Relaxed surfaces of MnPd12In3Au8 (P3m1)

Miller indices refer to the conventional cell with roughly a = 5.7 Å, c = 14.0 Å. A slab's termination, or an adsorbate's site, needn't be the most stable one. Unless it was free, the lattice is the bulk crystal's, which may come from another functional.

A (0001) slab (8 Au, 3 In, 1 Mn and 12 Pd atoms, net moment 4.7 μB), relaxed in RPBE with the first 12 atoms held:
24
Lattice="5.7996 0 0 -2.8998 5.0226 0 0 0 26.0642" pbc="T T F"
Au 1.439 0.831 5.934
Au 4.361 0.831 5.934
Au 0 3.348 5.897
Au 2.9 3.361 5.934
Pd -1.436 2.519 8.264
Pd 1.436 2.519 8.264
Pd 0 5.007 8.264
Mn 0 0 8.351
Pd 0 1.666 10.545
In 2.9 1.674 10.534
Pd -1.457 4.189 10.545
Pd 1.457 4.189 10.545
Pd 1.46 0.843 12.868
Pd 4.34 0.843 12.868
In 0 3.348 12.925
Pd 2.9 3.337 12.868
In 0 0 15.116
Pd 2.9 0.013 15.236
Pd 1.461 2.505 15.236
Pd 4.339 2.505 15.236
Au 2.9 1.674 17.636
Au 0 1.674 17.653
Au -1.45 4.185 17.653
Au 1.45 4.185 17.653

A (0001) slab with O added as an adsorbate (24 Au, 9 In, 3 Mn, 1 O and 36 Pd atoms, net moment 13.8 μB), relaxed in RPBE with the first 36 atoms held:
73
Lattice="0 10.0452 0 -8.6994 5.0226 0 0 0 26.0642" pbc="T T F"
Au -1.439 0.831 5.934
Au -5.8 3.348 5.897
Au 0 3.348 5.897
Au -2.9 3.361 5.934
Au -7.261 5.853 5.934
Au -4.339 5.853 5.934
Au -1.461 5.853 5.934
Au -5.8 8.384 5.934
Au -2.9 8.371 5.897
Au 0 8.384 5.934
Au -7.238 10.876 5.934
Au -4.361 10.876 5.934
Pd -4.363 2.519 8.264
Pd -1.436 2.519 8.264
Pd -5.8 5.007 8.264
Pd 0 5.007 8.264
Pd -7.263 7.542 8.264
Pd -4.336 7.542 8.264
Pd -1.464 7.542 8.264
Pd -2.9 10.03 8.264
Pd -7.236 12.564 8.264
Mn 0 0 8.351
Mn -2.9 5.023 8.351
Mn -5.8 10.045 8.351
In -2.9 1.674 10.534
Pd 0 1.666 10.545
Pd -7.256 4.189 10.545
Pd -4.343 4.189 10.545
Pd -1.457 4.189 10.545
In -5.8 6.697 10.534
Pd -2.9 6.689 10.545
In 0 6.697 10.534
Pd -7.243 9.212 10.545
Pd -4.356 9.212 10.545
Pd -1.443 9.212 10.545
Pd -5.8 11.712 10.545
Pd -1.467 0.847 12.867
Pd -2.912 3.335 12.87
In -0.007 3.347 12.93
In -5.806 3.352 12.921
Pd -7.25 5.87 12.87
Pd -4.366 5.869 12.861
Pd -1.449 5.877 12.868
Pd -5.814 8.362 12.868
In -2.903 8.378 12.93
Pd -0.009 8.366 12.87
Pd -7.265 10.892 12.861
Pd -4.345 10.9 12.87
In -0.031 0.018 15.133
In -2.907 5.019 15.099
In -5.8 10.053 15.099
Pd -1.461 2.494 15.245
Pd -5.809 5.041 15.215
Pd -0.009 5.031 15.211
Pd -4.361 7.538 15.211
Pd -2.89 10.064 15.245
Pd -7.27 12.555 15.215
Pd -4.324 2.496 15.262
Pd -7.259 7.52 15.268
Pd -1.443 7.549 15.268
Au -7.281 4.203 17.588
Au -4.419 4.237 17.643
Au -1.473 4.207 17.584
Au -5.784 6.723 17.618
Au -2.94 6.675 17.628
Au -0.015 6.67 17.618
Au -4.379 9.217 17.584
Au -7.251 9.254 17.628
Au -5.879 11.753 17.643
Au -3.091 1.785 17.746
Au -8.596 6.786 17.736
Au -1.475 9.074 17.736
O -1.518 0.876 18.87

A (0001) slab with O added as an adsorbate (24 Au, 9 In, 3 Mn, 1 O and 36 Pd atoms, net moment 13.7 μB), relaxed in RPBE with the first 36 atoms held:
73
Lattice="0 10.0452 0 -8.6994 5.0226 0 0 0 26.0642" pbc="T T F"
Au -2.9 1.674 5.92
Au 0 1.676 5.909
Au -7.248 4.184 5.909
Au -4.352 4.184 5.909
Au -1.448 4.184 5.909
Au -5.8 6.697 5.92
Au -2.9 6.699 5.909
Au 0 6.697 5.92
Au -7.251 9.207 5.909
Au -4.348 9.207 5.909
Au -1.452 9.207 5.909
Au -5.8 11.722 5.909
Pd -4.34 2.506 8.326
Pd -1.46 2.506 8.326
Pd -5.8 5.034 8.326
Pd 0 5.034 8.326
Pd -7.24 7.528 8.326
Pd -4.36 7.528 8.326
Pd -1.44 7.528 8.326
Pd -2.9 10.057 8.326
Pd -7.259 12.551 8.326
In 0 0 8.442
In -2.9 5.023 8.442
In -5.8 10.045 8.442
In -5.8 3.348 10.645
In 0 3.348 10.645
In -2.9 8.371 10.645
Pd -1.46 0.843 10.688
Pd -2.9 3.337 10.688
Pd -7.239 5.866 10.688
Pd -4.36 5.866 10.688
Pd -1.44 5.866 10.688
Pd -5.8 8.359 10.688
Pd 0 8.359 10.688
Pd -7.26 10.888 10.688
Pd -4.34 10.888 10.688
In -2.9 1.674 13.025
Pd -0.008 1.668 13.011
Pd -7.261 4.192 13.014
Pd -4.341 4.182 13.011
Pd -1.459 4.182 13.011
In -5.8 6.697 13.021
Pd -2.9 6.683 13.014
In 0 6.697 13.021
Pd -7.238 9.215 13.014
Pd -4.351 9.218 13.011
Pd -1.448 9.218 13.011
Pd -5.792 11.713 13.011
Mn -0.014 0.008 15.225
Mn -2.9 5.007 15.225
Mn -5.786 10.053 15.225
Pd -4.345 2.508 15.318
Pd -1.455 2.508 15.318
Pd -5.78 5.002 15.279
Pd -0.02 5.002 15.279
Pd -7.277 7.527 15.279
Pd -4.341 7.561 15.279
Pd -1.458 7.561 15.279
Pd -2.9 10.051 15.318
Pd -7.222 12.55 15.279
Au -5.817 3.359 17.629
Au -7.22 5.846 17.615
Au -4.353 5.892 17.615
Au -1.447 5.892 17.615
Au -8.682 8.381 17.629
Au -5.826 8.352 17.615
Au -2.9 8.351 17.629
Au -7.279 10.869 17.615
Au -8.673 13.375 17.615
Au -1.314 0.758 17.686
Au -2.9 3.506 17.686
Au -4.486 10.804 17.686
O -2.9 1.674 18.836

A (0001) slab with O2H added as an adsorbate (24 Au, 1 H, 9 In, 3 Mn, 2 O and 36 Pd atoms, net moment 13.9 μB), relaxed in RPBE with the first 36 atoms held:
75
Lattice="0 10.0452 0 -8.6994 5.0226 0 0 0 26.0642" pbc="T T F"
Au -2.9 1.674 5.92
Au 0 1.676 5.909
Au -7.248 4.184 5.909
Au -4.352 4.184 5.909
Au -1.448 4.184 5.909
Au -5.8 6.697 5.92
Au -2.9 6.699 5.909
Au 0 6.697 5.92
Au -7.251 9.207 5.909
Au -4.348 9.207 5.909
Au -1.452 9.207 5.909
Au -5.8 11.722 5.909
Pd -4.34 2.506 8.326
Pd -1.46 2.506 8.326
Pd -5.8 5.034 8.326
Pd 0 5.034 8.326
Pd -7.24 7.528 8.326
Pd -4.36 7.528 8.326
Pd -1.44 7.528 8.326
Pd -2.9 10.057 8.326
Pd -7.259 12.551 8.326
In 0 0 8.442
In -2.9 5.023 8.442
In -5.8 10.045 8.442
In -5.8 3.348 10.645
In 0 3.348 10.645
In -2.9 8.371 10.645
Pd -1.46 0.843 10.688
Pd -2.9 3.337 10.688
Pd -7.239 5.866 10.688
Pd -4.36 5.866 10.688
Pd -1.44 5.866 10.688
Pd -5.8 8.359 10.688
Pd 0 8.359 10.688
Pd -7.26 10.888 10.688
Pd -4.34 10.888 10.688
In -2.899 1.676 13.023
Pd -0.001 1.672 13.019
Pd -4.345 4.189 13.005
Pd -1.453 4.19 13.021
In -5.801 6.699 13.022
Pd -2.903 6.692 13.007
In -0.001 6.696 13.024
Pd -7.249 9.212 13.021
Pd -4.357 9.214 13.007
Pd -1.446 9.212 13.006
Pd -5.8 11.714 13.006
Pd -7.257 14.234 13.006
Mn -0.002 0 15.194
Mn -2.903 5.026 15.194
Mn -5.801 10.047 15.197
Pd -1.431 2.523 15.322
Pd -5.797 5.011 15.281
Pd -0.003 4.993 15.33
Pd -7.271 7.546 15.319
Pd -4.34 7.543 15.285
Pd -1.462 7.545 15.282
Pd -2.902 10.034 15.284
Pd -7.241 12.566 15.283
Pd -4.364 12.564 15.283
Au -2.926 3.375 17.601
Au -7.258 5.824 17.593
Au -4.355 5.865 17.626
Au -1.488 5.877 17.6
Au -5.781 8.397 17.602
Au -0.003 8.37 17.624
Au -7.218 10.898 17.6
Au -4.349 10.887 17.626
Au -1.445 10.851 17.603
Au -5.799 3.35 17.653
Au -0.007 3.355 17.727
Au -2.905 8.376 17.654
O -8.613 8.142 19.904
O -0.086 4.336 20.633
H -1.026 4.28 20.899

A (0001) slab with O2H added as an adsorbate (24 Au, 1 H, 9 In, 3 Mn, 2 O and 36 Pd atoms, net moment 13.7 μB), relaxed in RPBE with the first 36 atoms held:
75
Lattice="0 10.0452 0 -8.6994 5.0226 0 0 0 26.0642" pbc="T T F"
Au -1.439 0.831 5.934
Au -5.8 3.348 5.897
Au 0 3.348 5.897
Au -2.9 3.361 5.934
Au -7.261 5.853 5.934
Au -4.339 5.853 5.934
Au -1.461 5.853 5.934
Au -5.8 8.384 5.934
Au -2.9 8.371 5.897
Au 0 8.384 5.934
Au -7.238 10.876 5.934
Au -4.361 10.876 5.934
Pd -4.363 2.519 8.264
Pd -1.436 2.519 8.264
Pd -5.8 5.007 8.264
Pd 0 5.007 8.264
Pd -7.263 7.542 8.264
Pd -4.336 7.542 8.264
Pd -1.464 7.542 8.264
Pd -2.9 10.03 8.264
Pd -7.236 12.564 8.264
Mn 0 0 8.351
Mn -2.9 5.023 8.351
Mn -5.8 10.045 8.351
In -2.9 1.674 10.534
Pd 0 1.666 10.545
Pd -7.256 4.189 10.545
Pd -4.343 4.189 10.545
Pd -1.457 4.189 10.545
In -5.8 6.697 10.534
Pd -2.9 6.689 10.545
In 0 6.697 10.534
Pd -7.243 9.212 10.545
Pd -4.356 9.212 10.545
Pd -1.443 9.212 10.545
Pd -5.8 11.712 10.545
Pd -2.898 3.339 12.86
In 0.001 3.35 12.916
In -5.797 3.353 12.93
Pd -7.242 5.862 12.877
Pd -4.372 5.86 12.875
Pd -1.445 5.874 12.857
Pd -5.801 8.361 12.86
In -2.9 8.375 12.931
Pd -7.252 10.897 12.859
Pd -4.326 10.882 12.876
Pd -1.456 10.884 12.878
Pd -8.698 13.383 12.872
In -2.902 5.034 15.107
In -5.795 10.055 15.108
In -8.699 15.057 15.144
Pd -4.34 2.509 15.222
Pd -1.472 2.518 15.217
Pd 0 5.033 15.194
Pd -7.227 7.541 15.217
Pd -4.357 7.535 15.222
Pd -1.439 7.54 15.241
Pd -7.258 12.561 15.241
Pd -5.821 5.031 15.276
Pd -2.87 10.052 15.284
Au -2.908 1.72 17.636
Au -4.346 4.212 17.647
Au -1.464 4.213 17.644
Au -5.79 6.741 17.633
Au -2.902 6.72 17.633
Au -8.697 6.778 17.57
Au -7.235 9.235 17.645
Au -4.351 9.234 17.642
Au -8.696 11.678 17.578
Au -5.794 11.741 17.639
Au -7.214 4.221 17.691
Au -1.475 9.246 17.709
O -0.05 9.081 19.577
O -8.694 5.223 20.464
H -0.708 10.017 21.091

A (0001) slab with O2H added as an adsorbate (24 Au, 1 H, 9 In, 3 Mn, 2 O and 36 Pd atoms, net moment 13.8 μB), relaxed in RPBE with the first 36 atoms held:
75
Lattice="0 10.0452 0 -8.6994 5.0226 0 0 0 26.0642" pbc="T T F"
Au -1.439 0.831 5.934
Au -5.8 3.348 5.897
Au 0 3.348 5.897
Au -2.9 3.361 5.934
Au -7.261 5.853 5.934
Au -4.339 5.853 5.934
Au -1.461 5.853 5.934
Au -5.8 8.384 5.934
Au -2.9 8.371 5.897
Au 0 8.384 5.934
Au -7.238 10.876 5.934
Au -4.361 10.876 5.934
Pd -4.363 2.519 8.264
Pd -1.436 2.519 8.264
Pd -5.8 5.007 8.264
Pd 0 5.007 8.264
Pd -7.263 7.542 8.264
Pd -4.336 7.542 8.264
Pd -1.464 7.542 8.264
Pd -2.9 10.03 8.264
Pd -7.236 12.564 8.264
Mn 0 0 8.351
Mn -2.9 5.023 8.351
Mn -5.8 10.045 8.351
In -2.9 1.674 10.534
Pd 0 1.666 10.545
Pd -7.256 4.189 10.545
Pd -4.343 4.189 10.545
Pd -1.457 4.189 10.545
In -5.8 6.697 10.534
Pd -2.9 6.689 10.545
In 0 6.697 10.534
Pd -7.243 9.212 10.545
Pd -4.356 9.212 10.545
Pd -1.443 9.212 10.545
Pd -5.8 11.712 10.545
Pd -1.461 0.856 12.868
Pd -2.902 3.34 12.873
In -0.007 3.353 12.93
Pd -7.239 5.869 12.864
Pd -4.352 5.861 12.877
Pd -1.442 5.864 12.875
Pd -5.799 8.357 12.866
In -2.904 8.377 12.923
Pd -0.007 8.363 12.859
Pd -7.272 10.879 12.87
Pd -4.347 10.892 12.86
In -5.807 13.393 12.921
In -0.009 0.006 15.108
In -2.885 5.016 15.145
In -5.809 10.051 15.11
Pd -5.809 5.04 15.223
Pd -7.249 7.537 15.224
Pd -4.365 7.53 15.228
Pd -1.44 7.536 15.225
Pd -2.902 10.063 15.219
Pd -4.344 12.548 15.225
Pd -7.266 12.552 15.214
Pd -1.471 2.531 15.264
Pd -0.032 5.029 15.276
Au -0.001 1.671 17.612
Au -4.388 4.188 17.612
Au -5.805 6.704 17.621
Au -2.912 6.723 17.627
Au -7.243 9.217 17.62
Au -4.353 9.212 17.65
Au -5.815 11.726 17.646
Au -2.932 11.703 17.621
Au -8.697 11.759 17.62
Au -7.259 4.194 17.651
Au -1.46 9.221 17.651
Au -1.461 4.194 17.756
O -1.649 4.116 19.937
O -0.399 4.35 20.591
H -0.485 5.287 20.863
